Relaxed point defects in ZnSr2O3 (Immm)

Each is one defect in a periodic cell, named by the atoms that it adds and removes. Nearby atoms may have rearranged, and its site needn't be the most stable one. Unless it was free, the lattice is the bulk crystal's, which may come from another functional.

Sr in place of one O atom (O26Sr19Zn9, charge +3, atomic moments summing to 0.6 μB), loosely relaxed in r2SCAN:
54
Lattice="5.2173 5.9656 6.4709 -5.2173 5.9656 6.4709 5.2173 -5.9656 6.4709" pbc="T T T"
O -1.57 1.803 4.203
O 1.729 -1.914 4.357
O 1.728 1.913 4.357
Sr 3.488 0 4.5
Sr -3.427 4.009 4.494
Sr 0.01 3.978 4.539
Sr 3.501 4.044 4.618
Sr 0.06 -0.002 4.907
Zn 1.676 1.953 6.385
O -1.769 3.82 6.399
O 1.831 -0.001 6.474
O 1.598 3.894 6.488
Zn 1.769 5.965 6.48
O 4.984 -4.339 6.909
O 4.986 4.34 6.91
Sr 3.223 -3.47 8.38
O 5.23 -1.959 8.418
Sr 3.479 -0.002 8.374
O 5.23 1.957 8.417
Sr 3.224 3.47 8.378
Sr -0.076 3.896 8.383
O 2.093 5.965 8.424
O 1.611 1.849 8.502
O -1.617 5.965 8.456
Sr 4.422 5.965 8.638
O 3.647 4.16 10.671
O 0.066 -0.001 10.801
O 3.561 0 10.904
O 7.018 -0.002 10.983
Sr 1.79 1.956 10.965
Sr 5.228 1.986 11.009
O 0.088 3.8 11.029
Sr 1.754 5.964 10.962
O 0.089 8.129 11.031
Sr 8.718 1.919 11.088
Zn 0.515 0 12.643
Zn 3.273 -0.001 12.932
O 3.45 2.145 12.87
Zn 0.039 4.009 12.942
Zn 3.458 4.032 12.935
Zn 6.894 4.011 12.856
O -0.032 5.964 12.853
O 3.375 5.964 12.94
Zn 0.042 7.918 12.942
Zn 3.457 7.898 12.933
O 6.815 2.07 12.959
Sr 5.14 2.066 14.855
Sr 1.843 2.177 14.866
Sr 1.733 5.965 14.929
Sr 5.167 5.965 14.913
Sr 1.842 9.751 14.866
O 3.454 4.007 15.036
O 6.827 4.116 14.973
O 3.454 7.923 15.034

Zn in place of one O atom (O26Sr18Zn10, charge +2), loosely relaxed in r2SCAN:
54
Lattice="5.2173 5.9656 6.4709 -5.2173 5.9656 6.4709 5.2173 -5.9656 6.4709" pbc="T T T"
O 1.828 -2.04 4.471
Sr 3.444 -0.001 4.541
O -1.65 2.033 4.462
O 1.828 2.037 4.471
Sr -3.463 4.021 4.532
Sr 3.45 3.979 4.527
Sr -0.006 4.027 4.574
O 5.1 -0.001 6.412
O 1.655 -0.001 6.461
Zn 1.682 1.994 6.452
O -1.929 4.006 6.506
Zn -1.757 5.964 6.523
Zn 1.894 5.965 6.516
O 5.046 -4.143 6.623
O 1.528 4.003 6.574
O 5.046 4.139 6.622
O 5.278 -1.974 8.435
Sr 3.46 0.004 8.373
O 5.282 1.973 8.436
Sr -0.095 3.889 8.431
O 2.64 5.965 8.423
Zn 4.673 5.965 8.42
Sr 3.347 -3.592 8.465
O 1.696 -1.894 8.493
O 1.692 1.893 8.493
O -1.735 2 8.491
Sr 3.345 3.585 8.468
O -1.514 5.965 8.552
O 0.09 -0.002 10.723
O 3.567 -0.003 10.896
O 7.102 0 10.95
O 3.565 3.933 10.935
Sr 1.775 5.965 10.939
Sr 1.757 1.942 10.998
Sr 5.206 1.936 11.043
Sr 8.671 1.982 10.999
O 0.118 3.881 10.953
O 0.118 8.048 10.952
Sr 5.183 5.965 11.215
Zn 0.035 3.989 12.911
Zn 3.4 3.952 12.933
Zn 6.899 3.97 12.923
O 3.282 5.965 12.91
Zn 0.035 7.94 12.91
Zn 3.401 7.978 12.932
O 3.288 1.957 12.978
O 6.745 1.961 13.044
Sr 5.152 5.965 14.823
Sr 1.741 2.076 14.926
Sr 5.121 2.075 14.901
Sr 1.723 5.962 14.887
Sr 1.74 9.858 14.924
O 3.484 3.965 14.963
Zn 5.203 5.963 19.056

Zn in place of one O atom (O26Sr18Zn10, charge +4), loosely relaxed in r2SCAN:
54
Lattice="5.2173 5.9656 6.4709 -5.2173 5.9656 6.4709 5.2173 -5.9656 6.4709" pbc="T T T"
Sr -3.354 3.989 4.449
O 1.826 -2.076 4.467
O -1.594 2.049 4.484
O 1.827 2.067 4.461
Sr 0.041 4.029 4.549
Sr 3.394 -0.009 4.59
Sr 3.506 4.024 4.563
O 1.537 -0.003 6.376
O 5.09 -0.011 6.394
Zn 1.652 1.992 6.424
Zn -1.754 2.01 6.483
O -1.929 4.022 6.498
Zn -1.772 5.964 6.515
O 1.568 4.08 6.582
O 4.972 -4.469 6.945
O 5.049 4.551 7.051
Zn 3.858 5.99 7.493
Sr 3.437 -0.004 8.331
O 5.279 -2.002 8.407
O 1.691 -1.912 8.424
O 1.705 1.911 8.419
O 5.279 1.994 8.4
O -1.695 2 8.505
Sr -0.073 3.916 8.455
Sr 3.346 -3.553 8.58
Sr 3.361 3.571 8.568
O -1.62 5.963 8.597
O 2.447 5.973 8.674
O 0.226 -0.014 10.746
O 7.097 -0.001 10.849
O 3.609 -0.004 10.856
Sr 1.859 1.976 10.903
Sr 5.254 1.93 11.012
Sr 8.727 1.938 11.039
O 3.619 3.908 10.952
Sr 1.75 5.958 11.043
O 0.131 3.759 11.069
Sr 5.104 5.959 11.089
O 0.124 8.182 11.093
Zn 0.603 0.015 12.543
Zn 6.835 0.001 12.82
Zn 6.858 3.966 12.898
O 3.333 5.959 12.905
O 3.249 1.936 12.968
Zn 3.453 3.946 12.952
Zn 0.06 4.016 12.955
Zn 0.059 7.886 12.963
O 6.744 1.883 13.059
Sr 5.173 5.962 14.804
Sr 5.13 2.044 14.937
Sr 1.754 5.957 14.872
Sr 1.794 2.117 14.951
O 3.508 3.95 14.979
Sr 1.82 9.803 14.957

Zn in place of one O atom (O26Sr18Zn10, charge -4), relaxed in r2SCAN:
54
Lattice="5.2173 5.9656 6.4709 -5.2173 5.9656 6.4709 5.2173 -5.9656 6.4709" pbc="T T T"
O -0.014 0.074 2.35
Sr 1.847 2.015 2.381
Sr 3.495 -3.985 4.335
Sr 3.483 -0.131 4.593
O -1.728 1.989 4.595
O 1.894 1.987 4.62
Sr 3.477 4.12 4.603
Sr -3.558 4.16 4.598
Sr -0.061 4.235 4.699
Zn 2.258 -2.144 6.462
Zn 4.934 -2.018 6.493
O 1.688 -0.157 6.457
O 5.203 -0.065 6.47
Zn 1.765 1.982 6.455
O 5.18 4.028 6.481
O 1.673 4.12 6.469
O -1.869 4.204 6.465
Zn 4.854 5.964 6.596
Sr -0.066 4.241 8.23
Sr 3.476 -0.122 8.343
O 1.905 1.976 8.292
O 5.229 1.982 8.414
Sr -3.537 4.111 8.35
Sr 3.451 4.064 8.353
Sr 3.474 -3.96 8.618
O 1.74 6.03 8.654
O -1.775 6.061 8.661
O 5.222 -2.071 8.835
O 0.011 0.116 10.541
Sr 1.827 1.99 10.533
O 0.008 3.886 10.55
O 3.448 3.884 10.75
O 6.969 3.912 10.745
O 3.452 0.099 10.751
O 6.967 0.066 10.761
Sr 5.278 1.987 11.002
Sr 1.673 5.817 11.05
O 0.021 7.956 11.005
Sr 5.162 5.711 11.161
Zn 0.857 1.934 12.924
Zn 2.974 3.743 12.924
O 3.358 5.745 12.931
Zn 0.012 7.948 12.943
Zn 3.423 7.945 12.933
Zn 2.991 0.241 12.95
Zn 7.452 0.153 12.963
O 3.827 1.996 12.952
O 6.791 1.993 12.95
Sr 5.164 5.706 14.694
Sr 1.688 5.827 14.828
O 3.466 7.956 14.803
Sr 5.275 1.996 14.897
O 3.45 3.897 15.142
O 6.97 3.919 15.14

Zn in place of one O atom (O26Sr18Zn10, charge +3, atomic moments summing to 0.6 μB), relaxed in r2SCAN:
54
Lattice="5.2173 5.9656 6.4709 -5.2173 5.9656 6.4709 5.2173 -5.9656 6.4709" pbc="T T T"
O 1.81 -2.057 4.451
O -1.612 2.03 4.473
O 1.81 2.057 4.455
Sr -3.356 4.02 4.479
Sr 3.393 -0.003 4.591
Sr 0.026 4.032 4.559
Sr 3.521 4.048 4.591
O 1.52 -0.003 6.384
O 5.085 -0.006 6.399
Zn 1.634 1.994 6.426
Zn -1.735 1.997 6.485
O -1.783 3.98 6.502
Zn -1.903 5.966 6.535
O 1.552 4.076 6.593
O 4.903 -4.429 6.888
O 4.911 4.443 6.898
Zn 3.872 5.97 7.395
Sr 3.438 -0.001 8.327
O 5.287 -2.006 8.407
O 1.694 -1.902 8.436
O 1.693 1.901 8.43
O 5.286 2.003 8.399
O -1.722 1.99 8.526
Sr -0.086 3.91 8.457
Sr 3.338 -3.573 8.577
Sr 3.338 3.575 8.567
O -1.587 5.965 8.635
O 2.503 5.968 8.657
O 0.153 0 10.806
O 3.609 0 10.796
O 7.067 -0.002 10.867
Sr 1.863 1.947 10.943
O 3.604 3.931 10.935
Sr 5.246 1.932 11.025
Sr 1.755 5.959 11.032
Sr 8.734 1.916 11.056
O 0.139 3.766 11.071
Sr 5.103 5.963 11.078
O 0.142 8.161 11.074
Zn 0.742 0.005 12.639
Zn 6.815 0.002 12.835
Zn 6.853 3.968 12.897
O 3.344 5.959 12.913
O 3.434 1.987 12.973
Zn 0.047 4.006 12.957
Zn 3.48 3.962 12.954
Zn 0.056 7.91 12.954
O 6.765 1.894 13.065
Sr 1.813 2.109 14.919
Sr 5.131 2.056 14.931
Sr 1.747 5.964 14.885
Sr 5.17 5.962 14.851
Sr 1.812 9.819 14.916
O 3.492 3.971 15.004

Zn in place of one O atom (O26Sr18Zn10, charge -1, atomic moments summing to 0.5 μB), loosely relaxed in r2SCAN:
54
Lattice="5.2173 5.9656 6.4709 -5.2173 5.9656 6.4709 5.2173 -5.9656 6.4709" pbc="T T T"
O 0.111 0.167 2.076
O 1.75 -1.993 4.33
Sr 3.458 -0.045 4.547
O -1.735 2.005 4.529
O 1.828 1.978 4.508
Sr 3.402 3.968 4.524
Sr -3.54 4.066 4.59
Sr -0.032 4.075 4.575
Zn 1.934 -2.041 6.47
Zn 4.949 -1.923 6.472
O 1.642 -0.056 6.47
O 5.163 -0.015 6.469
Zn -1.754 2.011 6.47
Zn 1.713 1.989 6.469
Zn 5.203 1.957 6.47
O 5.17 3.912 6.47
O 1.584 4.003 6.47
O -1.834 4.081 6.471
Zn 4.553 5.691 6.486
Sr 3.46 -0.046 8.394
O -1.736 2.005 8.412
O 1.832 1.976 8.43
Sr 3.4 3.961 8.421
Sr -3.541 4.069 8.351
Sr -0.032 4.075 8.364
O 5.22 1.98 8.477
O -1.71 6.005 8.548
O 5.265 -2.055 8.573
O 1.748 -1.988 8.611
O 1.718 5.973 8.642
O 6.938 0.009 10.768
Sr 1.899 2.029 10.814
Sr 8.564 1.985 10.834
O 0.05 3.908 10.839
O 3.508 0.038 10.864
O 0.117 0.18 10.869
O 3.543 3.976 10.856
O 0.002 7.945 10.934
Sr 5.24 1.973 10.995
Sr 1.703 5.922 11.048
Sr 5.208 5.921 11.03
Zn 3.42 0.067 12.941
Zn 7.306 0.056 12.942
Zn 0.114 1.779 12.926
O 3.458 2.01 12.941
O 6.747 1.999 12.942
Zn 3.476 3.948 12.942
O 3.436 5.898 12.942
Sr 1.701 5.917 14.832
Sr 5.241 1.976 14.89
Sr 5.209 5.924 14.852
Sr 8.563 1.987 15.048
O 3.541 3.976 15.029
Sr 1.892 2.028 15.063

One O vacancy (O56Sr38Zn19, charge +2), relaxed in r2SCAN:
113
Lattice="0 0 12.9418 -5.2173 9.9426 6.4709 -6.9564 -11.9311 0" pbc="T T T"
O -6.954 -11.683 1.832
O -6.955 -8.201 1.832
Sr -5.184 -5.92 1.936
Sr -1.773 -2.034 1.936
O -3.477 -3.977 2.036
Sr -1.855 1.988 2.015
O -8.689 -5.984 4.41
O -5.243 -5.991 4.41
O -8.695 -2.007 4.443
O -5.214 -1.997 4.447
O -1.718 -1.962 4.41
O -5.21 1.984 4.43
O -1.743 1.989 4.439
Sr -6.958 -11.923 4.523
Sr -6.955 -7.963 4.524
Sr -6.944 -3.981 4.528
Sr -3.478 -3.975 4.541
Sr -6.933 0.001 4.533
Sr -3.486 -0.017 4.543
Sr -3.489 3.985 4.539
O -8.643 -7.956 6.471
O -5.264 -7.957 6.471
Zn -8.661 -5.985 6.471
Zn -5.238 -5.978 6.471
O -8.699 -4.009 6.471
O -5.211 -4.007 6.471
Zn -8.703 -2.004 6.471
Zn -5.216 -2.004 6.471
Zn -1.714 -1.975 6.471
O -8.766 -0.001 6.471
O -5.222 -0.004 6.471
O -1.692 0.002 6.471
Zn -8.707 1.995 6.471
Zn -5.214 1.982 6.471
Zn -1.729 1.986 6.471
O -5.212 3.967 6.471
Zn -5.231 5.942 6.471
O -5.217 7.924 6.471
Zn -5.215 9.854 6.471
Sr -6.958 -11.923 8.419
Sr -6.955 -7.964 8.418
Sr -10.401 -4.029 8.399
Sr -6.944 -3.982 8.414
Sr -3.478 -3.976 8.401
Sr -6.933 0.001 8.409
Sr -3.486 -0.018 8.399
Sr -6.95 3.964 8.415
Sr -3.489 3.985 8.403
O -8.686 -5.984 8.532
O -5.24 -5.991 8.532
O -8.692 -2.007 8.499
O -5.211 -1.997 8.495
O -1.714 -1.962 8.532
Sr -10.317 0.001 8.487
O -8.69 1.997 8.511
O -5.207 1.984 8.512
O -1.74 1.989 8.503
O -5.217 5.969 8.503
O -10.443 -3.96 10.881
O -6.959 -3.98 10.91
O -3.48 -3.977 10.906
O -10.434 -0.001 10.911
O -6.968 0.005 10.901
O -3.483 -0.007 10.902
Sr -1.855 1.988 10.926
O -6.963 3.987 10.919
O -3.482 3.995 10.913
Sr -8.728 -5.916 11.013
Sr -5.184 -5.92 11.006
Sr -8.686 -1.996 11.008
Sr -5.226 -1.976 11
Sr -1.774 -2.033 11.007
Sr -8.689 2.008 11.014
Sr -5.242 1.988 11.006
Sr -5.229 5.971 10.999
O -6.956 -11.684 11.111
O -6.958 -8.202 11.11
Zn -6.951 -7.866 12.942
O -3.485 -5.963 12.942
O -6.956 -5.935 12.941
Zn -10.461 -3.958 12.942
Zn -6.95 -3.953 12.942
Zn -3.477 -3.979 12.942
O -10.488 -1.988 12.942
O -6.967 -1.978 12.942
O -3.471 -1.993 12.942
Zn -10.443 0 12.942
Zn -6.968 0.008 12.942
Zn -3.463 -0.008 12.942
O -6.953 1.995 12.942
O -3.406 1.99 12.942
Zn -6.955 3.996 12.942
Zn -3.47 3.993 12.942
O -6.959 5.998 12.942
O -3.472 5.997 12.942
Sr -8.728 -5.916 14.871
Sr -8.686 -1.997 14.875
Sr -5.226 -1.976 14.884
Sr -8.689 2.007 14.87
Sr -5.241 1.988 14.878
Sr -5.229 5.97 14.885
O -10.441 -3.959 15.003
O -6.956 -3.98 14.973
O -10.431 -0.001 14.973
O -6.965 0.005 14.983
O -3.481 -0.007 14.981
O -6.96 3.987 14.965
O -3.48 3.995 14.971
Sr -10.318 0.001 17.397
O -8.693 1.996 17.372
O -5.22 5.969 17.381
Sr -10.402 -4.029 17.485
Sr -6.95 3.965 17.469

One interstitial O atom (O58Sr38Zn19, charge -2), relaxed in r2SCAN:
115
Lattice="0 0 12.9418 -5.2173 9.9426 6.4709 -6.9564 -11.9311 0" pbc="T T T"
Sr -1.741 -2.151 1.82
Sr -1.74 1.934 1.928
O -6.963 -7.968 2.033
Sr -5.261 -5.94 1.952
O -3.459 -0.009 2.048
O -0.013 -0.009 2.035
O -3.676 -3.969 2.159
O -8.633 -5.974 4.44
O -8.689 -1.972 4.437
O -1.743 -2.009 4.419
O -5.237 2.004 4.423
O -1.732 1.961 4.429
Sr -6.931 -7.974 4.528
O -5.233 -5.985 4.465
Sr -6.935 -3.971 4.532
Sr -3.49 -3.972 4.549
O -5.253 -1.958 4.465
Sr -3.468 -0.023 4.51
Sr -0.023 -0.028 4.508
Sr -6.955 0.057 4.544
Sr -3.428 3.984 4.512
O -8.581 -7.976 6.471
O -5.166 -7.98 6.471
Zn -8.645 -5.977 6.471
Zn -5.221 -5.978 6.47
O -8.588 -3.978 6.471
O -5.204 -3.973 6.471
Zn -12.109 -2.002 6.47
Zn -8.683 -1.99 6.471
Zn -5.228 -1.968 6.47
Zn -1.742 -2.001 6.471
O -8.709 0.008 6.47
O -5.181 0.031 6.471
O -1.743 -0.021 6.471
Zn -8.758 2.005 6.47
Zn -5.139 2.003 6.47
Zn -1.725 1.972 6.471
O -4.939 3.938 6.47
O -6.951 5.972 6.47
Zn -5.071 5.968 6.468
O -4.939 7.994 6.471
Sr -6.951 4.147 8.289
Sr -6.931 -7.975 8.413
Sr -10.387 -3.998 8.425
Sr -6.935 -3.971 8.41
Sr -3.49 -3.972 8.392
Sr -10.434 0 8.405
Sr -3.468 -0.023 8.431
Sr -0.022 -0.029 8.434
Sr -6.955 0.056 8.397
Sr -3.428 3.983 8.428
O -8.63 -5.974 8.502
O -5.23 -5.985 8.476
O -8.686 -1.972 8.505
O -5.249 -1.958 8.476
O -1.74 -2.009 8.522
O -8.682 2.001 8.505
O -5.234 2.004 8.518
O -1.729 1.961 8.512
O -5.015 5.963 8.632
O -3.678 -3.969 10.782
O -6.966 -7.969 10.908
O -10.423 -3.954 10.937
O -7.023 -3.965 10.911
O -10.436 0.002 10.879
O -6.966 0.031 10.9
O -3.462 -0.009 10.893
O -0.016 -0.01 10.906
O -6.957 4.001 10.889
O -3.444 3.95 10.935
Sr -8.714 -5.969 11.002
Sr -5.261 -5.94 10.989
Sr -8.723 -1.964 10.999
Sr -5.267 -1.99 10.984
Sr -1.74 1.934 11.014
Sr -8.674 2.021 10.977
Sr -5.228 2.017 10.981
Sr -5.203 5.963 11.021
Sr -1.741 -2.151 11.12
O -6.941 -9.949 12.941
Zn -6.968 -7.952 12.941
O -7.057 -5.963 12.941
O -3.744 -5.999 12.941
Zn -10.432 -3.961 12.941
Zn -7.01 -3.962 12.941
Zn -3.613 -3.968 12.941
O -10.489 -1.957 12.941
O -7.074 -1.964 12.941
O -3.755 -1.941 12.941
Zn -10.435 0.004 12.941
Zn -6.975 0.02 12.941
Zn -3.556 -0.006 12.942
O -6.957 2.013 12.941
O -3.514 1.964 12.941
Zn -6.958 3.993 12.941
Zn -3.457 3.961 12.941
O -6.955 5.967 12.941
O -3.485 5.964 12.941
Sr -8.714 -5.969 14.88
O -10.42 -3.954 14.946
Sr -8.722 -1.965 14.884
Sr -5.267 -1.991 14.899
Sr -8.674 2.021 14.906
Sr -5.228 2.017 14.901
O -3.44 3.95 14.947
Sr -5.203 5.963 14.861
O -7.02 -3.965 14.972
O -10.433 0.002 15.003
O -6.963 0.031 14.983
O -6.953 4.001 14.994
O -5.017 5.963 17.249
O -8.685 2 17.378
Sr -10.387 -3.998 17.457
Sr -10.434 0.001 17.478
Sr -6.951 4.147 17.593
